Relaxed structures from a DFT study of a free-standing (100) film of 6 cation layers cut from monoclinic (P21/c) ZrO2; 2×1 cell, bare

They can include metastable forms, forms that only their symmetry keeps from distorting, and reference structures, such as a clean host or a free molecule. Many lattices were held, and may come from another functional. Learned potentials proposed many of the starting structures, and made any amorphous part.

A film (48 O and 24 Zr atoms), relaxed in r2SCAN+rVV10:
72
Lattice="10.4672 0 0 0 5.2913 0 0 0 28.4" pbc="T T F"
O 6.181 1.354 7.041
O 1.558 1.837 6.992
O 6.904 4 7.041
O 1.059 4.483 6.993
Zr 7.488 0.31 8.066
Zr 2.256 0.35 8.06
Zr 0.361 2.996 8.06
Zr 5.597 2.955 8.066
O 9.156 1.601 8.733
O 3.928 4.247 8.733
O 3.903 1.614 8.902
O 9.182 4.259 8.901
O 1.324 1.653 9.509
O 6.608 1.744 9.511
O 1.294 4.299 9.51
O 6.477 4.389 9.511
Zr 10.211 0.345 10.272
Zr 4.976 0.378 10.296
Zr 2.873 2.99 10.272
Zr 8.109 3.024 10.295
O 9.633 2.137 11.29
O 4.407 2.161 11.339
O 3.452 4.782 11.291
O 8.678 4.806 11.339
O 0.815 0.289 12.06
O 6.054 0.32 12.074
O 1.802 2.935 12.059
O 7.03 2.966 12.073
Zr 0.233 2.102 13.083
Zr 5.471 2.115 13.104
Zr 2.384 4.748 13.083
Zr 7.614 4.761 13.104
O 3.878 0.749 13.952
O 9.117 0.753 13.956
O 3.968 3.399 13.955
O 9.207 3.394 13.951
O 1.353 0.878 14.479
O 6.59 0.882 14.5
O 1.265 3.524 14.48
O 6.496 3.528 14.501
Zr 2.85 2.166 15.347
Zr 10.236 4.812 15.347
Zr 8.089 2.169 15.353
Zr 4.996 4.814 15.353
O 4.414 1.327 16.376
O 9.651 1.324 16.377
O 3.435 3.969 16.378
O 8.672 3.972 16.377
O 1.783 2.131 17.124
O 7.02 2.132 17.13
O 0.834 4.776 17.125
O 6.065 4.777 17.131
Zr 0.262 1.276 18.158
Zr 5.495 1.279 18.159
Zr 2.357 3.922 18.159
Zr 7.59 3.925 18.159
O 3.958 2.549 18.931
O 9.193 2.55 18.931
O 3.893 5.195 18.931
O 9.127 5.195 18.931
O 1.372 0.054 19.605
O 6.605 0.057 19.608
O 1.247 2.699 19.606
O 6.481 2.703 19.608
Zr 2.983 1.346 20.373
Zr 8.218 1.347 20.374
Zr 4.869 3.993 20.374
Zr 10.103 3.992 20.373
O 4.274 0.299 21.408
O 9.51 0.299 21.407
O 3.577 2.945 21.406
O 8.812 2.945 21.407

A film (48 O and 24 Zr atoms), relaxed in r2SCAN+rVV10:
72
Lattice="10.4672 0 0 0 5.2913 0 0 0 28.5" pbc="T T F"
O 1.563 1.839 7.02
O 1.055 4.485 7.021
O 6.18 1.352 7.069
O 6.903 3.998 7.068
Zr 7.488 0.307 8.093
Zr 2.256 0.35 8.086
Zr 0.362 2.995 8.086
Zr 5.596 2.954 8.093
O 9.157 1.598 8.759
O 3.928 4.246 8.761
O 3.904 1.613 8.931
O 9.181 4.256 8.928
O 1.324 1.65 9.536
O 6.608 1.742 9.538
O 1.294 4.296 9.536
O 6.477 4.387 9.538
Zr 10.211 0.342 10.299
Zr 4.976 0.377 10.323
Zr 2.874 2.99 10.299
Zr 8.109 3.021 10.323
O 9.635 2.134 11.314
O 3.454 4.78 11.321
O 4.405 2.159 11.369
O 8.676 4.804 11.364
O 0.817 0.286 12.088
O 6.053 0.321 12.101
O 1.803 2.935 12.086
O 7.028 2.964 12.101
Zr 0.236 2.1 13.108
Zr 5.468 2.115 13.134
Zr 2.387 4.747 13.114
Zr 7.612 4.759 13.129
O 3.879 0.748 13.991
O 9.116 0.752 13.974
O 3.966 3.399 13.994
O 9.209 3.392 13.969
O 1.356 0.88 14.509
O 6.587 0.879 14.526
O 1.268 3.521 14.506
O 6.493 3.53 14.53
Zr 2.848 2.171 15.385
Zr 8.09 2.163 15.372
Zr 4.999 4.819 15.392
Zr 10.234 4.806 15.366
O 4.418 1.343 16.412
O 9.651 1.312 16.398
O 3.432 3.985 16.414
O 8.672 3.96 16.398
O 7.025 2.118 17.136
O 0.83 4.762 17.131
O 1.782 2.14 17.178
O 6.067 4.787 17.185
Zr 0.26 1.254 18.176
Zr 5.491 1.287 18.201
Zr 2.362 3.93 18.2
Zr 7.593 3.902 18.177
O 9.226 2.538 18.96
O 3.941 2.624 18.964
O 9.094 5.183 18.96
O 3.911 5.27 18.965
O 1.332 0.016 19.569
O 6.521 2.665 19.572
O 6.546 0.032 19.74
O 1.307 2.674 19.738
Zr 2.979 1.275 20.414
Zr 8.215 1.327 20.405
Zr 4.874 3.922 20.414
Zr 10.106 3.972 20.404
O 9.523 0.282 21.429
O 8.8 2.927 21.43
O 4.183 2.431 21.479
O 3.67 5.076 21.48
